Relaxed crystal structures

Sr2GaGe (Amm2), relaxed in r2SCAN:
{"group": "Amm2", "cell": {"a": 4.289, "b": 4.716, "c": 11.805}, "sites": [["Sr", "2a", 0, 0, 0.138], ["Sr", "2b", 0.5, 0, 0.8593], ["Ga", "2a", 0, 0, 0.4353], ["Ge", "2b", 0.5, 0, 0.5664]]}

Sr6GaGe (Amm2), relaxed in r2SCAN:
{"group": "Amm2", "cell": {"a": 10.198, "b": 4.569, "c": 14.478}, "sites": [["Sr", "2a", 0, 0, 0.426], ["Sr", "2b", 0.5, 0, 0.5845], ["Sr", "4c", 0.1893, 0, 0.1508], ["Sr", "4c", 0.3232, 0, 0.8482], ["Ga", "2a", 0, 0, 0.759], ["Ge", "2b", 0.5, 0, 0.242]]}

Sr6GaGe (R-3), relaxed in r2SCAN:
{"group": "R-3", "cell": {"a": 7.773, "c": 22.093}, "sites": [["Ga", "3a", 0, 0, 0], ["Ge", "3b", 0, 0, 0.5], ["Sr", "18f", 0.3301, 0.3394, 0.0848]]}

Sr4GaGe (Cm), no spin, relaxed in r2SCAN:
{"group": "Cm", "cell": {"a": 14.084, "b": 4.531, "c": 9.178, "beta": 127.4}, "sites": [["Ga", "2a", 0.117, 0, 0.152], ["Ge", "2a", 0.8964, 0, 0.8336], ["Sr", "2a", 0.8243, 0, 0.4014], ["Sr", "2a", 0.1955, 0, 0.5951], ["Sr", "2a", 0.5724, 0, 0.8576], ["Sr", "2a", 0.4288, 0, 0.1176]]}

Sr6GaGe (P-6), no spin, relaxed in r2SCAN:
{"group": "P-6", "cell": {"a": 8.051, "c": 5.493}, "sites": [["Ga", "1c", "1/3", "2/3", 0], ["Ge", "1f", "2/3", "1/3", 0.5], ["Sr", "3j", 0.3648, 0.2816, 0], ["Sr", "3k", 0.6307, 0.711, 0.5]]}

Sr6GaGe (P-6), relaxed in r2SCAN:
{"group": "P-6", "cell": {"a": 8.051, "c": 5.493}, "sites": [["Ga", "1c", "1/3", "2/3", 0], ["Ge", "1f", "2/3", "1/3", 0.5], ["Sr", "3j", 0.3648, 0.2816, 0], ["Sr", "3k", 0.6307, 0.711, 0.5]]}

Sr6GaGe (Amm2), relaxed in r2SCAN:
{"group": "Amm2", "cell": {"a": 5.519, "b": 5.543, "c": 22.004}, "sites": [["Ga", "2a", 0, 0, 0.088], ["Ge", "2b", 0.5, 0, 0.4078], ["Sr", "2b", 0.5, 0, 0.0023], ["Sr", "2a", 0, 0, 0.4956], ["Sr", "2b", 0.5, 0, 0.1718], ["Sr", "2a", 0, 0, 0.6664], ["Sr", "2b", 0.5, 0, 0.8314], ["Sr", "2a", 0, 0, 0.324]]}

Sr6GaGe (Pmm2), relaxed in r2SCAN:
{"group": "Pmm2", "cell": {"a": 7.756, "b": 4.428, "c": 10.347}, "sites": [["Ga", "1a", 0, 0, 0.74], ["Ge", "1d", 0.5, 0.5, 0.3629], ["Sr", "1b", 0, 0.5, 0.5166], ["Sr", "1c", 0.5, 0, 0.5768], ["Sr", "2e", 0.2675, 0, 0.2341], ["Sr", "2f", 0.2403, 0.5, 0.8846]]}

Sr6TlPb (Pmm2), no spin, relaxed in r2SCAN:
{"group": "Pmm2", "cell": {"a": 7.651, "b": 5.68, "c": 7.559}, "sites": [["Tl", "1a", 0, 0, 0.74], ["Pb", "1d", 0.5, 0.5, 0.3308], ["Sr", "1b", 0, 0.5, 0.4363], ["Sr", "1c", 0.5, 0, 0.6169], ["Sr", "2e", 0.2559, 0, 0.1738], ["Sr", "2f", 0.2419, 0.5, 0.8742]]}
